Relaxed surfaces of ThRu2CSi (Cmcm)

Miller indices refer to the conventional cell with roughly a = 3.9 Å, b = 11.3 Å, c = 7.2 Å. A slab's termination, or an adsorbate's site, needn't be the most stable one. Unless it was free, the lattice is the bulk crystal's, which may come from another functional.

A (112) slab (6 C, 12 Ru, 6 Si and 6 Th atoms), relaxed in RPBE:
30
Lattice="5.9748 0 0 2.6317 10.4064 0 0 0 22.2559" pbc="T T F"
Ru 2.894 2.473 8.038
Si 1.638 0.352 8.14
C 4.697 2.33 8.438
C 5.95 7.504 8.433
Th 4.726 5.074 8.498
Ru 4.219 8.293 8.517
Th 7.191 9.954 8.661
Ru 1.738 6.837 8.762
Si 1.731 4.374 9.109
Ru 6.369 2.178 9.244
Ru 4.21 10.193 10.497
Si 2.9 8.045 10.554
Th 3.401 2.387 10.957
Ru 2.905 5.564 11.007
C 4.659 4.853 11.128
C 5.975 10.056 11.128
Ru 6.413 4.142 11.249
Th 5.917 7.319 11.299
Si 0.443 1.661 11.702
Ru 7.739 9.92 11.759
Ru 2.949 7.528 13.012
Si 1.612 5.332 13.147
Ru 1.605 2.869 13.494
Th 4.759 10.159 13.595
Ru 5.099 1.413 13.739
C 3.368 2.202 13.822
Th 4.592 4.632 13.758
C 4.621 7.376 13.818
Si 7.68 9.354 14.116
Ru 6.424 7.233 14.218

A (112) slab with H added as an adsorbate (6 C, 1 H, 12 Ru, 6 Si and 6 Th atoms), relaxed in RPBE with the first 16 atoms held:
31
Lattice="5.9748 0 0 2.6317 10.4064 0 0 0 22.2559" pbc="T T F"
Ru 2.894 2.473 6.788
Si 1.638 0.352 6.89
C 4.697 2.33 7.188
Th 4.726 5.074 7.248
C 5.95 7.504 7.183
Ru 4.219 8.293 7.267
Th 7.191 9.954 7.411
Ru 1.738 6.837 7.512
Si 1.731 4.374 7.859
Ru 6.369 2.178 7.994
Ru 4.21 10.193 9.247
Si 2.9 8.045 9.304
Th 3.401 2.387 9.707
Ru 2.905 5.564 9.757
C 4.659 4.853 9.878
C 5.975 10.056 9.878
Ru 6.413 4.134 10
Th 5.915 7.313 10.039
Si 0.43 1.664 10.475
Ru 7.739 9.921 10.511
Ru 2.928 7.516 11.759
Si 1.602 5.317 11.901
Ru 1.595 2.861 12.304
Th 4.745 10.121 12.334
Ru 5.077 1.409 12.53
Th 4.588 4.602 12.497
C 3.34 2.177 12.552
C 4.602 7.351 12.561
Si 7.666 9.351 12.868
Ru 6.407 7.232 12.956
H 6.075 2.602 13.433

A (112) slab with H added as an adsorbate (6 C, 1 H, 12 Ru, 6 Si and 6 Th atoms), relaxed in RPBE with the first 16 atoms held:
31
Lattice="5.9748 0 0 2.6317 10.4064 0 0 0 22.2559" pbc="T T F"
Ru 2.894 2.473 6.788
Si 1.638 0.352 6.89
C 4.697 2.33 7.188
Th 4.726 5.074 7.248
C 5.95 7.504 7.183
Ru 4.219 8.293 7.267
Th 7.191 9.954 7.411
Ru 1.738 6.837 7.512
Si 1.731 4.374 7.859
Ru 6.369 2.178 7.994
Ru 4.21 10.193 9.247
Si 2.9 8.045 9.304
Th 3.401 2.387 9.707
Ru 2.905 5.564 9.757
C 4.659 4.853 9.878
C 5.975 10.056 9.878
Ru 6.413 4.124 10.012
Th 5.919 7.311 10.041
Si 0.426 1.66 10.472
Ru 7.738 9.91 10.508
Ru 2.946 7.515 11.763
Si 1.617 5.31 11.895
Ru 1.611 2.853 12.303
Th 4.742 10.15 12.35
Ru 5.096 1.379 12.539
Th 4.583 4.615 12.493
C 3.388 2.199 12.566
C 4.621 7.367 12.562
Si 7.661 9.327 12.859
Ru 6.421 7.209 12.968
H 0.616 1.807 13.465

A (112) slab with CH3 added as an adsorbate (7 C, 3 H, 12 Ru, 6 Si and 6 Th atoms), relaxed in RPBE with the first 16 atoms held:
34
Lattice="5.9748 0 0 2.6317 10.4064 0 0 0 22.2559" pbc="T T F"
Ru 2.894 2.473 6.788
Si 1.638 0.352 6.89
C 4.697 2.33 7.188
Th 4.726 5.074 7.248
C 5.95 7.504 7.183
Ru 4.219 8.293 7.267
Th 7.191 9.954 7.411
Ru 1.738 6.837 7.512
Si 1.731 4.374 7.859
Ru 6.369 2.178 7.994
Ru 4.21 10.193 9.247
Si 2.9 8.045 9.304
Th 3.401 2.387 9.707
Ru 2.905 5.564 9.757
C 4.659 4.853 9.878
C 5.975 10.056 9.878
Ru 6.412 4.12 10.01
Th 5.914 7.302 10.034
Si 0.424 1.657 10.488
Ru 7.738 9.921 10.515
Ru 2.924 7.51 11.76
Si 1.609 5.307 11.896
Ru 1.558 2.844 12.342
Th 4.763 10.093 12.311
C 3.318 2.158 12.533
Th 4.595 4.598 12.51
Ru 5.078 1.461 12.574
C 4.599 7.347 12.563
Ru 6.413 7.244 12.931
Si 7.684 9.381 12.879
C 5.987 2.63 14.238
H 1.101 2.984 14.307
H 5.436 3.505 14.68
H 5.932 1.869 15.031

A (112) slab with CH3 added as an adsorbate (7 C, 3 H, 12 Ru, 6 Si and 6 Th atoms), relaxed in RPBE with the first 16 atoms held:
34
Lattice="5.9748 0 0 2.6317 10.4064 0 0 0 22.2559" pbc="T T F"
Ru 2.894 2.473 6.788
Si 1.638 0.352 6.89
C 4.697 2.33 7.188
Th 4.726 5.074 7.248
C 5.95 7.504 7.183
Ru 4.219 8.293 7.267
Th 7.191 9.954 7.411
Ru 1.738 6.837 7.512
Si 1.731 4.374 7.859
Ru 6.369 2.178 7.994
Ru 4.21 10.193 9.247
Si 2.9 8.045 9.304
Th 3.401 2.387 9.707
Ru 2.905 5.564 9.757
C 4.659 4.853 9.878
C 5.975 10.056 9.878
Ru 6.411 4.147 10.006
Th 5.919 7.317 9.998
Si 0.429 1.653 10.452
Ru 7.732 9.907 10.512
Ru 2.978 7.533 11.775
Si 1.632 5.355 11.884
Ru 1.597 2.875 12.236
Th 4.753 10.185 12.343
Ru 5.08 1.406 12.489
C 4.68 7.457 12.529
C 3.362 2.223 12.567
Th 4.616 4.668 12.574
Si 7.665 9.296 12.856
Ru 6.405 7.133 13.126
H 5.979 4.741 14.823
C 5.759 5.835 14.812
H 4.726 6.001 15.177
H 6.424 6.24 15.591

A (112) slab with CH3 added as an adsorbate (7 C, 3 H, 12 Ru, 6 Si and 6 Th atoms), relaxed in RPBE with the first 16 atoms held:
34
Lattice="5.9748 0 0 2.6317 10.4064 0 0 0 22.2559" pbc="T T F"
Ru 2.894 2.473 6.788
Si 1.638 0.352 6.89
C 4.697 2.33 7.188
Th 4.726 5.074 7.248
C 5.95 7.504 7.183
Ru 4.219 8.293 7.267
Th 7.191 9.954 7.411
Ru 1.738 6.837 7.512
Si 1.731 4.374 7.859
Ru 6.369 2.178 7.994
Ru 4.21 10.193 9.247
Si 2.9 8.045 9.304
Th 3.401 2.387 9.707
Ru 2.905 5.564 9.757
C 4.659 4.853 9.878
C 5.975 10.056 9.878
Ru 6.416 4.115 10.018
Th 5.923 7.31 10.039
Si 0.423 1.661 10.482
Ru 7.736 9.92 10.519
Ru 2.947 7.505 11.76
Si 1.606 5.279 11.889
Ru 1.591 2.802 12.351
Th 4.742 10.146 12.351
Th 4.561 4.634 12.473
Ru 5.108 1.379 12.598
C 3.399 2.203 12.551
C 4.618 7.359 12.571
Si 7.639 9.289 12.838
Ru 6.416 7.176 12.969
C 0.819 1.779 14.211
H 5.719 1.561 14.535
H 1.406 0.953 14.672
H 1.08 2.678 14.795
